Relaxed point defects in ZnO2Ba2Cl2 (I4/mmm)

Each is one defect in a periodic cell, named by the atoms that it adds and removes. Nearby atoms may have rearranged, and its site needn't be the most stable one. Unless it was free, the lattice is the bulk crystal's, which may come from another functional.

One O vacancy (Ba18Cl18O17Zn9, charge +2), relaxed in r2SCAN:
62
Lattice="-6.3084 -6.3084 -8.0565 -6.3084 6.3084 -8.0565 6.3084 -6.3084 -8.0565" pbc="T T T"
Cl -8.356 -4.198 -18.978
Cl -4.266 -4.213 -18.977
Ba -2.146 -6.303 -17.907
Ba -10.471 -2.105 -17.905
Ba -2.153 -2.123 -17.915
Ba -6.305 -2.024 -17.913
O -1.801 -8.587 -16.113
O -4.193 -6.54 -16.113
Zn -8.334 -4.21 -16.113
O -6.31 -4.205 -16.114
Zn -4.282 -4.202 -16.114
O -2.341 -4.215 -16.112
O -0.011 -2.292 -16.113
O -8.425 -1.86 -16.113
O -4.191 -1.893 -16.113
Zn -0.025 -0.272 -16.113
Ba -2.145 -6.303 -14.319
Ba -10.472 -2.103 -14.321
Ba -2.152 -2.121 -14.311
Ba -6.306 -2.023 -14.315
Cl -4.263 -4.212 -13.25
Cl 0.006 -8.393 -13.186
Cl -8.356 -4.197 -13.249
Cl 0.001 -4.204 -13.243
Cl -8.429 0.036 -13.169
Cl -4.179 0.039 -13.176
Cl -0.012 -0.013 -13.186
Cl -2.119 -6.275 -11.001
Cl 2.127 -6.272 -10.994
Cl -6.302 -2.085 -10.984
Cl -2.127 -2.138 -10.992
Cl 2.122 -2.134 -11.001
Cl -6.306 2.103 -10.927
Ba -4.19 -4.212 -9.935
Ba 0.002 -4.204 -9.903
Ba 4.187 -4.197 -9.934
Ba -0.004 -0.077 -9.857
Ba -4.158 0.019 -9.858
Zn -2.007 -6.214 -8.057
O 0.02 -6.177 -8.058
Zn 2.045 -6.225 -8.057
O -4.517 -6.125 -8.056
O 4.454 -6.141 -8.057
O -2.202 -4.215 -8.055
O 2.203 -4.191 -8.057
O -4.464 -2.27 -8.055
Zn -2.042 -2.184 -8.056
O -0.016 -2.23 -8.056
Zn 2.014 -2.189 -8.057
Zn -6.291 -1.829 -8.056
O -2.121 -0.211 -8.057
O -6.299 0.192 -8.057
Zn -6.308 2.104 -8.056
O -3.966 2.115 -8.057
Ba -0.005 -0.077 -6.258
Ba -4.159 0.02 -6.255
Ba -4.192 -4.212 -6.178
Ba 0.003 -4.203 -6.21
Ba 4.19 -4.197 -6.179
Cl -2.128 -2.138 -5.122
Cl 2.124 -2.135 -5.113
Cl -0.012 -0.017 -2.925

One Cl vacancy (Ba18Cl17O18Zn9, charge +1), relaxed in r2SCAN:
62
Lattice="-6.3084 -6.3084 -8.0565 -6.3084 6.3084 -8.0565 6.3084 -6.3084 -8.0565" pbc="T T T"
Cl -4.273 -4.275 -19.109
Ba -2.116 -6.311 -17.896
Ba -10.484 -2.131 -17.922
Ba -6.31 -2.117 -17.896
Ba -2.134 -2.131 -17.922
O -0.002 -10.539 -16.085
O -2.114 -8.418 -16.12
O -4.203 -6.303 -16.081
O -0.001 -6.311 -16.11
O -6.313 -4.211 -16.081
Zn -4.216 -4.217 -16.081
O -2.102 -4.199 -16.122
Zn -0.002 -4.217 -16.112
O -8.415 -2.116 -16.12
O -4.204 -2.121 -16.12
O 0.003 -2.076 -16.086
O -10.52 0.002 -16.09
O -6.311 -0.003 -16.107
O -2.094 -0.004 -16.088
Ba -2.122 -2.124 -14.378
Ba -2.094 -6.307 -14.317
Ba -6.311 -2.1 -14.317
Cl -0.002 -8.441 -13.218
Cl -4.197 -4.198 -13.193
Cl 0.001 -4.181 -13.217
Cl -8.434 0.001 -13.215
Cl -4.184 -0.002 -13.216
Cl -2.035 -2.035 -11.053
Cl 2.035 -2.036 -11.052
Cl -2.038 2.031 -11.053
Cl -2.096 -6.31 -10.953
Cl 2.093 -6.314 -10.953
Cl -6.31 -2.101 -10.95
Cl -6.308 2.097 -10.951
Ba -4.174 -4.179 -9.867
Ba 4.172 -4.181 -9.866
Ba 0.001 -4.194 -9.84
Ba -4.196 -0.005 -9.839
Ba 0.001 -0.002 -9.735
Zn -2.093 -6.31 -8.059
Zn 2.09 -6.31 -8.059
O -2.103 -4.189 -8.063
O 2.105 -4.201 -8.061
Zn -6.311 -2.097 -8.058
O -4.201 -2.111 -8.063
O -4.199 2.107 -8.063
Zn -2.093 -2.093 -8.025
O 0.006 -2.099 -8.023
Zn 2.093 -2.093 -8.025
O -2.105 -0.006 -8.025
Zn -2.096 2.09 -8.024
Ba -4.185 -4.188 -6.321
Ba 0 -4.213 -6.26
Ba 4.184 -4.19 -6.321
Ba -4.218 -0.001 -6.26
Ba -4.186 4.186 -6.32
Ba 0 0.001 -6.208
Cl -2.11 -2.111 -5.136
Cl 2.111 -2.112 -5.137
Cl -2.113 2.107 -5.136
Cl 0.001 -0.001 -2.845
Zn 0 -0.001 -0.131

One Cl vacancy (Ba18Cl17O18Zn9, charge -1), relaxed in r2SCAN:
62
Lattice="-6.3084 -6.3084 -8.0565 -6.3084 6.3084 -8.0565 6.3084 -6.3084 -8.0565" pbc="T T T"
Cl -4.237 -8.378 -19.105
Cl -4.239 -4.241 -19.107
Ba -2.128 -6.309 -17.915
Ba -6.309 -2.131 -17.913
Ba -2.079 -2.082 -17.863
O -2.159 -8.368 -16.13
O -4.234 -6.304 -16.117
O -6.315 -4.239 -16.119
Zn -4.216 -4.217 -16.115
O -2.154 -4.249 -16.129
O -8.368 -2.162 -16.127
O -4.249 -2.167 -16.124
Zn -0.011 -0.004 -15.408
Ba -10.5 -2.114 -14.37
Ba -2.118 -2.12 -14.367
Ba -2.122 -6.308 -14.338
Ba -6.311 -2.129 -14.336
Cl -4.206 -8.409 -13.167
Cl -0.001 -8.404 -13.208
Cl -4.209 -4.209 -13.168
Cl 0.001 -4.215 -13.209
Cl -8.4 0.001 -13.205
Cl -4.217 -0.002 -13.207
Cl -2.076 -6.31 -11.002
Cl 2.075 -6.314 -11
Cl -6.309 -2.078 -11.004
Cl -2.072 -2.07 -11.049
Cl -6.309 2.076 -11.003
Cl -2.071 2.067 -11.049
Ba 0.001 -4.181 -9.857
Ba -4.182 -0.002 -9.857
Ba -4.23 -4.231 -9.806
Ba 4.229 -4.232 -9.807
Ba 0 -0.003 -9.816
Ba -4.229 4.228 -9.806
O -4.02 -6.308 -8.083
Zn -2.05 -6.31 -8.073
O 0.001 -6.309 -8.074
Zn 2.054 -6.308 -8.07
O 4.029 -6.314 -8.08
O 2.064 -4.152 -8.065
O -2.06 -4.141 -8.069
O -6.312 -4.032 -8.09
Zn -6.31 -2.057 -8.081
O -4.159 -2.063 -8.075
Zn -2.095 -2.093 -8.059
O 0.007 -2.074 -8.062
Zn 2.094 -2.093 -8.058
O -6.309 -0.001 -8.07
O -2.075 -0.009 -8.063
Zn -6.311 2.054 -8.079
O -4.15 2.059 -8.072
Zn -2.095 2.091 -8.058
O -6.308 4.029 -8.09
Ba -4.195 -4.197 -6.315
Ba -0.001 -4.183 -6.279
Ba 4.192 -4.194 -6.311
Ba -4.186 -0.002 -6.281
Ba -0.002 -0.002 -6.256
Cl -2.104 -2.105 -5.112
Cl -2.103 2.101 -5.113
Cl -0.001 -0.003 -2.948

One Ba vacancy (Ba17Cl18O18Zn9, charge -2), relaxed in r2SCAN:
62
Lattice="-6.3084 -6.3084 -8.0565 -6.3084 6.3084 -8.0565 6.3084 -6.3084 -8.0565" pbc="T T T"
Cl -4.213 -8.4 -18.952
Cl -4.212 -4.209 -18.953
Ba -2.155 -6.303 -17.895
Ba -6.314 -2.155 -17.894
Ba -10.512 -2.099 -17.898
Ba -2.1 -2.107 -17.899
Zn -4.274 -8.334 -16.226
Zn -4.281 -4.269 -16.225
O -0.009 -10.502 -16.122
O -2.101 -8.418 -16.128
O 0.004 -6.314 -16.103
O -2.073 -4.192 -16.126
O -8.43 -2.073 -16.127
O -4.19 -2.101 -16.127
O -6.301 -0.002 -16.103
O -4.087 -6.293 -16.01
O -6.322 -4.083 -16.009
Zn -0.002 0.002 -16.047
Ba -2.101 -6.304 -14.319
Ba -10.493 -2.118 -14.34
Ba -6.313 -2.1 -14.32
Ba -2.119 -2.126 -14.34
Cl -0.003 0.003 -13.353
Cl -4.208 -8.405 -13.157
Cl -0.004 -8.424 -13.187
Cl -4.209 -4.204 -13.156
Cl 0.005 -4.191 -13.187
Cl -8.424 0.005 -13.185
Cl -4.19 -0.004 -13.186
Cl -2.079 -6.304 -10.965
Cl 2.081 -6.314 -10.963
Cl -6.312 -2.077 -10.962
Cl -6.302 2.077 -10.963
Cl -2.094 -2.101 -10.897
Cl -2.101 2.099 -10.897
Ba -4.206 -4.203 -9.841
Ba 0.004 -4.155 -9.837
Ba 4.2 -4.204 -9.842
Ba -4.149 -0.004 -9.837
Zn -2.03 -2.036 -8.168
Zn -2.039 2.031 -8.168
O -4.208 -6.299 -8.064
Zn -2.093 -6.304 -8.079
Zn 2.096 -6.312 -8.079
O 4.2 -6.313 -8.064
O -2.111 -4.221 -8.07
O 2.118 -4.225 -8.071
Zn -6.311 -2.093 -8.079
O -4.218 -2.121 -8.071
Zn -6.303 2.093 -8.079
O -4.214 2.117 -8.07
O -6.302 4.204 -8.065
O 0.006 -2.22 -7.954
O -2.224 -0.005 -7.952
Ba -0.002 0.003 -6.522
Ba -4.186 -4.182 -6.284
Ba 0.005 -4.206 -6.265
Ba 4.182 -4.183 -6.284
Ba -4.205 -0.004 -6.263
Cl -2.098 -2.104 -5.099
Cl -2.105 2.104 -5.099
Cl -0.003 0.003 -2.931

One Zn vacancy (Ba18Cl18O18Zn8, charge -2), relaxed in r2SCAN:
62
Lattice="-6.3084 -6.3084 -8.0565 -6.3084 6.3084 -8.0565 6.3084 -6.3084 -8.0565" pbc="T T T"
Cl -4.189 -4.187 -19.067
Ba -2.143 -6.309 -17.905
Ba -6.308 -2.141 -17.905
Ba -2.057 -2.058 -17.821
O -2.184 -8.344 -16.114
O -4.248 -6.307 -16.114
O -2.184 -4.273 -16.114
O -6.311 -4.248 -16.114
Zn -4.218 -4.218 -16.114
O -8.345 -2.182 -16.114
O -4.273 -2.185 -16.114
Ba -10.559 -2.057 -14.407
Ba -2.057 -2.058 -14.407
Ba -2.143 -6.308 -14.323
Ba -6.308 -2.141 -14.323
Cl -4.185 -8.429 -13.162
Cl 0 -8.387 -13.182
Cl -4.188 -4.186 -13.161
Cl 0.002 -4.228 -13.183
Cl -8.389 -0.001 -13.183
Cl -4.227 0.001 -13.182
Cl 0 0.001 -13.128
Cl -2.079 -6.31 -10.988
Cl 2.08 -6.308 -10.989
Cl -6.309 -2.079 -10.989
Cl -2.12 -2.122 -11.011
Cl 2.122 -2.121 -11.01
Cl -6.308 2.08 -10.988
Cl -2.12 2.12 -11.011
Ba -4.251 -4.251 -9.765
Ba 4.25 -4.251 -9.764
Ba 0.001 -4.167 -9.848
Ba -4.165 -0.001 -9.848
Ba -0.001 0 -9.844
Ba -4.25 4.251 -9.765
O -3.92 -6.308 -8.057
Zn -2.011 -6.308 -8.057
O 0.001 -6.308 -8.058
Zn 2.01 -6.308 -8.057
O 3.919 -6.31 -8.057
O -2.035 -4.125 -8.057
O 2.037 -4.124 -8.057
O -6.309 -3.919 -8.057
Zn -2.09 -2.091 -8.057
O 0.002 -2.06 -8.058
Zn 2.091 -2.091 -8.057
Zn -6.308 -2.01 -8.057
O -4.124 -2.037 -8.057
O -6.308 0 -8.057
O -2.061 -0.002 -8.058
Zn -6.308 2.01 -8.057
O -4.122 2.037 -8.057
Zn -2.091 2.091 -8.057
O -6.308 3.918 -8.057
Ba -4.251 -4.25 -6.35
Ba 4.251 -4.25 -6.35
Ba 0.001 -4.166 -6.267
Ba -4.165 0 -6.266
Ba 0 0.001 -6.271
Cl -2.122 -2.122 -5.105
Cl -2.122 2.12 -5.104
Cl -0.001 0.001 -2.987

One interstitial O atom (Ba18Cl18O19Zn9, charge -2), relaxed in r2SCAN:
64
Lattice="-6.3084 -6.3084 -8.0565 -6.3084 6.3084 -8.0565 6.3084 -6.3084 -8.0565" pbc="T T T"
Cl -6.279 -6.283 -21.264
Cl -4.188 -8.374 -19.025
Cl -8.411 -4.201 -19.036
Cl -4.11 -4.205 -19.046
Ba -2.102 -10.51 -17.892
Ba -6.216 -6.216 -17.875
Ba -6.214 -2.184 -17.876
Ba -2.102 -6.287 -17.679
Ba -2.1 -2.121 -17.682
Zn -0.013 -12.601 -16.115
O -0.034 -10.504 -16.09
Zn -4.194 -8.42 -16.114
O -2.106 -8.441 -16.137
Zn -0.012 -8.42 -16.115
Zn -8.411 -4.199 -16.115
O -6.331 -4.199 -16.146
O -8.412 -2.119 -16.081
O -4.218 -6.303 -16.026
O 0.013 -6.31 -16.025
O -4.209 -2.108 -16.025
O 0.006 -2.106 -16.024
Zn -4.223 -4.204 -15.931
O -2.099 -4.207 -15.901
Zn 0.018 -4.205 -15.931
Ba -10.431 -2.007 -14.355
Ba -6.391 -2.007 -14.354
Ba -2.103 -10.508 -14.337
Ba -2.102 -6.099 -13.918
Ba -2.101 -2.308 -13.921
Cl -4.641 -4.203 -13.381
Cl 0.438 -4.204 -13.382
Cl 0.035 -8.429 -13.206
Cl -8.411 -4.199 -13.192
Cl -4.234 0.024 -13.207
Cl -8.411 0.094 -13.185
O -2.102 -4.203 -12.081
Cl 2.126 -6.338 -10.969
Cl -6.326 -2.067 -10.968
Cl -6.402 2.102 -10.99
Cl -2.103 -6.747 -10.794
Cl -2.1 -1.663 -10.795
Ba -3.998 -4.208 -10.256
Ba -0.207 -4.211 -10.255
Ba -4.298 0.09 -9.818
Ba -4.301 4.125 -9.819
O -2.102 -4.216 -8.274
Zn -2.103 -6.326 -8.242
Zn -2.101 -2.082 -8.241
O -4.21 -6.317 -8.147
O 0.005 -6.32 -8.146
Zn 2.117 -6.293 -8.058
O 4.206 -6.27 -8.082
O -4.188 -2.091 -8.149
O -0.012 -2.09 -8.149
O -4.185 2.108 -8.09
O 2.137 -4.199 -8.035
O -2.102 0.035 -8.029
Ba -4.183 -4.203 -6.494
Ba -0.02 -4.204 -6.495
Ba -4.117 -0.09 -6.298
Ba -0.087 -0.088 -6.297
Cl -2.101 -2.194 -5.128
Cl 2.068 -2.119 -5.15
Cl -0.022 -0.028 -2.912

One interstitial Cl atom (Ba18Cl19O18Zn9, charge +1), loosely relaxed in r2SCAN:
64
Lattice="-6.3084 -6.3084 -8.0565 -6.3084 6.3084 -8.0565 6.3084 -6.3084 -8.0565" pbc="T T T"
Cl -5.61 -6.329 -22.354
Cl -4.249 -8.321 -19.08
Cl -4.252 -4.328 -19.078
Cl -8.481 -4.063 -18.856
Ba -2.17 -10.423 -17.99
Ba -2.022 -6.322 -17.955
Ba -2.175 -2.224 -17.992
Ba -10.519 -2.053 -17.858
Ba -6.267 -2.13 -17.917
O -1.987 -8.345 -16.162
O -2.007 -4.3 -16.162
Zn -4.142 -8.345 -16.114
O -4.194 -6.329 -16.103
Zn -4.152 -4.297 -16.116
O -6.418 -4.223 -16.095
O -4.183 -2.33 -16.145
O -8.389 -1.903 -16.105
Zn -8.15 -0.015 -16.038
O -10.734 -0.02 -15.636
Ba -2.086 -10.466 -14.413
Ba -2.09 -2.18 -14.413
Ba -6.284 -6.325 -14.3
Ba -1.996 -6.322 -14.334
Ba -6.223 -2.174 -14.329
Ba -10.257 -2.34 -14.244
Cl -4.213 -0.015 -13.28
Cl 0.042 -8.458 -13.219
Cl -4.145 -8.37 -13.196
Cl -4.144 -4.275 -13.198
Cl 0.037 -4.182 -13.218
Cl -8.295 -0.018 -13.2
Cl -8.291 -4.316 -13.12
Cl -0.946 -0.019 -12.551
Cl -2.068 -6.324 -10.98
Cl 2.1 -6.32 -11.019
Cl -6.228 -2.142 -11.002
Cl -6.233 2.113 -11.005
Cl -2.18 -2.272 -10.798
Ba 0.039 -4.204 -9.858
Ba -4.179 -0.009 -9.934
Ba -4.211 -4.289 -9.806
Ba -0.02 -0.017 -9.743
Zn 5.987 -6.325 -8.418
O -6.376 -4.266 -8.27
O -6.381 4.227 -8.271
Zn -6.263 -2.126 -8.151
Zn -2.104 -2.04 -8.158
Zn -2.097 2.022 -8.158
Zn -6.269 2.101 -8.151
O 0.228 -6.319 -8.074
Zn 2.127 -6.33 -8.095
O 4.03 -6.323 -8.149
O -2.091 -4.439 -8.051
O 2.129 -3.995 -8.089
O -4.143 -2.175 -8.06
O -6.177 -0.003 -8.127
O -2.16 -0.01 -8.07
O -4.134 2.153 -8.06
O -0.123 -2.117 -8.038
Ba 0.084 -4.161 -6.275
Ba -4.188 -0.011 -6.304
Ba -3.955 -4.002 -6.191
Cl -1.99 -2.021 -5.068
Cl -0.032 -0.017 -2.872

One interstitial Cl atom (Ba18Cl19O18Zn9, charge -1), relaxed in r2SCAN:
64
Lattice="-6.3084 -6.3084 -8.0565 -6.3084 6.3084 -8.0565 6.3084 -6.3084 -8.0565" pbc="T T T"
Cl -6.314 -6.266 -21.276
Cl -4.192 -8.362 -19.062
Cl -4.131 -4.21 -19.118
Ba -2.076 -6.281 -17.874
Ba -6.238 -6.208 -17.912
Ba -6.235 -2.217 -17.908
Ba -2.092 -2.12 -17.869
O -6.421 -4.223 -16.185
O -0.056 -10.548 -16.14
Zn -4.201 -8.397 -16.143
O -2.145 -8.42 -16.148
O -4.164 -6.218 -16.133
O -1.931 -4.196 -16.081
O -4.187 -2.222 -16.131
O -8.431 -2.112 -16.073
Zn -4.258 -4.215 -16.016
Zn 0.063 -4.216 -16.016
Ba -6.398 -2.051 -14.371
Ba -10.442 -1.974 -14.371
Ba -2.075 -6.288 -14.318
Ba -2.088 -2.113 -14.326
Cl -4.606 -4.213 -13.487
Cl 0.441 -4.188 -13.502
Cl -0.007 -8.46 -13.225
Cl -4.218 -8.38 -13.23
Cl -4.234 -0.016 -13.226
Cl -8.38 0.068 -13.173
Cl -2.078 -4.2 -12.125
Cl -6.341 2.116 -11.064
Cl 2.097 -6.349 -11.005
Cl -6.334 -2.122 -10.996
Cl -2.142 2.103 -11.01
Cl -2.072 -6.705 -10.72
Cl -2.093 -1.702 -10.721
Ba -4.171 -4.208 -9.926
Ba 0.009 -4.192 -9.918
Ba 4.164 -4.209 -9.875
Ba -4.302 0.056 -9.854
Ba -4.288 4.164 -9.856
Zn -2.084 -6.326 -8.211
O -2.039 -4.185 -8.151
Zn -2.1 -2.082 -8.211
O -4.234 2.116 -8.169
Zn -6.308 -6.264 -8.089
O 0.061 -6.327 -8.106
Zn 2.086 -6.302 -8.087
O 4.09 -6.3 -8.091
O -4.156 -6.24 -8.108
O 2.089 -4.173 -8.084
O -4.219 -2.175 -8.111
Zn -6.322 -2.14 -8.09
O 0.053 -2.062 -8.114
O -6.299 -0.103 -8.051
Zn -2.147 2.1 -8.08
O -6.303 4.361 -8.056
O -2.153 -0.004 -8.017
Ba 0.006 -4.188 -6.352
Ba -4.175 -4.204 -6.35
Ba 4.164 -4.208 -6.297
Ba -4.143 -0.128 -6.31
Ba -0.108 -0.064 -6.317
Cl -2.145 2.103 -5.157
Cl -2.091 -2.166 -5.107
Cl -0.028 0.014 -2.943

One interstitial Ba atom (Ba19Cl18O18Zn9, charge +2), loosely relaxed in r2SCAN:
64
Lattice="-6.3084 -6.3084 -8.0565 -6.3084 6.3084 -8.0565 6.3084 -6.3084 -8.0565" pbc="T T T"
Cl -6.324 -6.213 -21.261
Cl -4.144 -4.213 -19.087
Cl -4.254 -8.242 -18.962
Ba -2.093 -6.338 -18.032
Ba -6.357 -6.205 -17.95
Ba -2.096 -2.063 -17.993
Ba -6.338 -2.214 -17.935
O -2.288 -8.483 -16.294
O -4.143 -6.127 -16.195
O -4.148 -2.38 -16.188
O -6.29 -0.062 -16.161
O -6.466 -4.231 -16.131
Zn -4.422 -4.245 -16.101
O -8.463 -2.089 -16.144
Zn 0.137 -4.378 -15.915
O -1.57 -4.206 -15.19
Ba -2.177 -6.72 -14.581
Ba -2.168 -1.685 -14.615
Ba -6.352 -2.082 -14.37
Ba -10.492 -1.954 -14.399
Cl -8.38 -4.201 -13.318
Cl -0.015 -8.5 -13.223
Cl -4.53 -4.228 -13.179
Cl -8.377 0.021 -13.21
Cl -4.304 0.034 -13.155
Cl 1.037 -4.214 -12.803
Ba -1.72 -4.187 -12.701
Cl -2.101 -6.446 -10.951
Cl -6.322 -6.264 -11.002
Cl -6.314 -2.135 -10.979
Cl -2.119 -1.947 -10.962
Cl -2.203 2.11 -11.022
Cl 2.04 -6.48 -10.91
Cl -6.37 2.106 -10.894
Ba 4.115 -4.211 -10.007
Ba -4.251 0.016 -9.873
Ba -4.276 4.198 -9.856
Ba -4.201 -4.199 -9.833
Ba 0.042 -4.176 -9.717
Zn -6.164 -6.165 -8.184
Zn 1.964 -6.194 -8.214
O 3.893 -6.215 -8.232
Zn -6.22 -2.199 -8.192
Zn 2.008 -2.122 -8.239
Zn -2.072 -6.297 -8.101
O -4.091 -6.189 -8.112
O -6.368 -4.213 -8.14
O -2.009 -4.176 -8.079
O 1.96 -4.148 -8.072
O -4.156 -2.202 -8.11
Zn -2.09 -2.101 -8.111
O 0.012 -2.007 -8.118
O -6.335 -0.225 -8.123
O -2.178 -0.031 -8.086
O -6.352 4.554 -8.13
O -4.292 2.103 -8.04
Zn -2.171 2.102 -8.013
Ba 4.112 -4.201 -6.359
Ba -4.144 -0.172 -6.3
Ba -0.065 -0.039 -6.303
Ba -4.159 -4.203 -6.246
Ba -0.015 -4.187 -6.197
Cl -2.076 -2.141 -5.111
Cl 2.014 -2.127 -5.086

One interstitial Zn atom (Ba18Cl18O18Zn10, charge +2), relaxed in r2SCAN:
64
Lattice="-6.3084 -6.3084 -8.0565 -6.3084 6.3084 -8.0565 6.3084 -6.3084 -8.0565" pbc="T T T"
Cl -8.413 -4.201 -18.98
Cl -4.219 -4.202 -19.007
Ba -2.101 -6.347 -18.026
Ba -2.103 -2.058 -18.028
Ba -10.51 -2.087 -17.889
Ba -6.312 -2.087 -17.889
Zn -4.19 -4.203 -16.257
O -2.105 -8.425 -16.182
O -4.209 -6.311 -16.18
O -2.099 -4.204 -16.211
O -4.202 -2.098 -16.18
O -0.02 -10.505 -16.051
Zn -4.205 -8.408 -16.113
Zn -8.411 -4.202 -16.115
O -6.288 -4.199 -16.105
O -8.411 -2.066 -16.126
O -10.53 0.001 -16.049
Zn -8.41 0.018 -15.972
O -6.29 -0.001 -16.047
Ba -2.102 -6.391 -14.559
Ba -2.103 -2.017 -14.56
Ba -2.104 -10.508 -14.297
Ba -6.297 -6.297 -14.342
Ba -6.291 -2.108 -14.342
Cl -8.411 -4.2 -13.251
Cl -4.171 -8.365 -13.186
Cl -0.035 -8.366 -13.188
Cl -8.41 -0.015 -13.223
Cl -4.166 -0.041 -13.19
Cl -0.04 -0.04 -13.191
Cl -4.073 -4.199 -13.142
Cl -0.13 -4.202 -13.142
Zn -2.102 -4.207 -12.088
Cl -6.27 -6.273 -10.984
Cl 2.065 -6.273 -10.983
Cl -2.102 -6.182 -11.031
Cl -2.104 -2.229 -11.033
Cl -6.265 -2.136 -10.987
Cl 2.06 -2.135 -10.988
Cl -6.291 2.106 -10.952
Ba 4.203 -4.203 -9.874
Ba -4.198 -0.006 -9.83
Ba -0.007 -0.007 -9.829
Ba -4.287 -4.207 -9.614
Ba 0.085 -4.207 -9.615
Zn -6.321 2.105 -8.203
Zn -6.311 -6.303 -8.058
Zn 2.107 -6.305 -8.057
O 4.205 -6.288 -8.12
Zn -6.308 -2.101 -8.057
O -6.303 -0.009 -8.125
O -2.103 -0.02 -8.07
O -6.31 4.215 -8.124
O -2.1 -4.212 -7.967
O 2.121 -4.198 -7.994
O -4.205 -2.102 -7.995
O 0.003 -2.102 -7.994
O -4.229 2.109 -8.049
Zn -2.102 -2.116 -7.914
Ba -4.216 0.011 -6.286
Ba -4.22 4.201 -6.286
Ba -4.247 -4.203 -6.147
Ba 0.045 -4.205 -6.145
Cl -2.1 -2.086 -5.162

O in place of one Cl atom (Ba18Cl17O19Zn9, charge -1), loosely relaxed in r2SCAN:
63
Lattice="-6.3084 -6.3084 -8.0565 -6.3084 6.3084 -8.0565 6.3084 -6.3084 -8.0565" pbc="T T T"
Cl -4.25 -8.364 -19.047
Cl -4.255 -4.255 -19.05
Ba -2.136 -6.313 -17.861
Ba -6.311 -2.134 -17.862
Ba -2.106 -2.106 -17.884
O -2.111 -8.405 -16.103
O -4.215 -6.305 -16.056
O -6.314 -4.217 -16.056
O -2.11 -4.21 -16.105
O -8.404 -2.111 -16.108
O -4.218 -2.114 -16.109
Zn -4.184 -4.184 -16.028
Zn -0.004 -0.002 -15.939
Ba -2.095 -6.306 -14.332
Ba -6.309 -2.087 -14.329
Ba -1.965 -1.954 -14.299
O 0.002 -0.001 -13.98
Cl -4.159 -8.453 -13.209
Cl 0 -8.418 -13.176
Cl -4.163 -4.167 -13.207
Cl 0.001 -4.208 -13.175
Cl -8.422 0.004 -13.175
Cl -4.2 0 -13.175
Cl -2.07 -6.309 -10.989
Cl 2.065 -6.313 -10.989
Cl -6.312 -2.073 -10.987
Cl -2.059 -2.062 -10.992
Cl -6.311 2.072 -10.987
Cl -2.057 2.053 -10.992
Ba -4.201 -4.194 -9.832
Ba -0.001 -4.169 -9.808
Ba 4.196 -4.202 -9.828
Ba -4.179 -0.006 -9.805
Ba -0.002 -0.006 -9.758
Ba -4.205 4.198 -9.827
O -4.134 -6.305 -8.159
O 4.132 -6.311 -8.162
O -6.311 -4.141 -8.158
O -6.307 4.135 -8.158
Zn -2.1 -6.308 -8.068
O -0.005 -6.306 -8.068
Zn 2.097 -6.311 -8.067
O 2.094 -4.202 -8.05
Zn -6.311 -2.102 -8.068
O -6.312 0.002 -8.062
Zn -6.308 2.099 -8.067
O -2.095 -4.192 -8.05
O -4.206 -2.097 -8.044
Zn -2.128 -2.126 -7.974
O 0.007 -2.095 -7.997
Zn 2.126 -2.127 -7.974
O -2.096 -0.009 -7.999
O -4.195 2.092 -8.049
Zn -2.127 2.124 -7.972
Ba 0.003 -4.22 -6.271
Ba -4.22 0.001 -6.275
Ba 4.338 -4.357 -6.246
Ba -4.347 -4.347 -6.242
Ba -0.002 -0.002 -6.232
Ba -4.346 4.346 -6.244
Cl -2.152 -2.147 -5.154
Cl -2.151 2.138 -5.152
Cl -0.001 -0.002 -2.955

Cl in place of one O atom (Ba18Cl19O17Zn9, charge +1), relaxed in r2SCAN:
63
Lattice="-6.3084 -6.3084 -8.0565 -6.3084 6.3084 -8.0565 6.3084 -6.3084 -8.0565" pbc="T T T"
Cl -6.3 -6.304 -21.334
Cl -8.361 -4.211 -19.036
Cl -4.253 -4.201 -19.037
Ba -2.154 -6.276 -17.909
Ba -10.461 -2.139 -17.909
Ba -6.31 -2.076 -17.902
Ba -2.152 -2.13 -17.908
Zn -4.201 -8.407 -16.114
O -2.061 -8.377 -16.116
Zn -0.004 -8.098 -16.114
O -4.237 -6.366 -16.115
O -0.01 -6.138 -16.115
Zn -8.355 -4.208 -16.114
O -6.303 -4.208 -16.116
Zn -4.261 -4.205 -16.115
O -2.261 -4.197 -16.116
O -8.375 -2.057 -16.116
O -4.248 -2.029 -16.115
O -10.548 -0.039 -16.114
Zn -8.416 -0.008 -16.114
Zn -4.206 -0.003 -16.114
O -2.047 -0.044 -16.115
Ba -2.154 -6.275 -14.322
Ba -10.461 -2.138 -14.321
Ba -6.31 -2.075 -14.33
Ba -2.151 -2.13 -14.323
Cl -0.005 -8.416 -13.276
Cl -8.363 -4.212 -13.194
Cl -4.251 -4.202 -13.195
Cl 0 -4.206 -13.216
Cl -8.384 -0.018 -13.163
Cl -4.239 -0.02 -13.161
Cl -2.075 -6.328 -11.012
Cl 2.069 -6.33 -11.014
Cl -2.07 -2.079 -11.015
Cl 2.077 -2.088 -11.012
Cl -6.309 2.104 -10.959
Cl -6.301 -6.307 -10.895
Cl -6.315 -2.107 -10.899
Ba -4.055 -4.201 -9.969
Ba 4.057 -4.212 -9.968
Ba -4.158 0.028 -9.852
Ba 0 -4.205 -9.839
Ba 0.006 -0.03 -9.845
O -0.024 -6.252 -8.059
Cl -6.307 -4.21 -8.058
O -2.147 -4.182 -8.058
O 2.145 -4.224 -8.058
O 0.017 -2.158 -8.058
O -4.266 -2.056 -8.058
Zn -2.102 -2.097 -8.057
O -2.062 -0.068 -8.058
Zn -6.306 2.102 -8.057
O -4.052 2.094 -8.058
O -6.301 4.034 -8.058
Zn -6.302 5.993 -8.059
Ba 0 -4.205 -6.278
Ba -4.158 0.028 -6.265
Ba 0.005 -0.028 -6.273
Ba -4.056 -4.198 -6.147
Ba 4.059 -4.211 -6.149
Cl -2.07 -2.079 -5.102
Cl 2.078 -2.087 -5.106
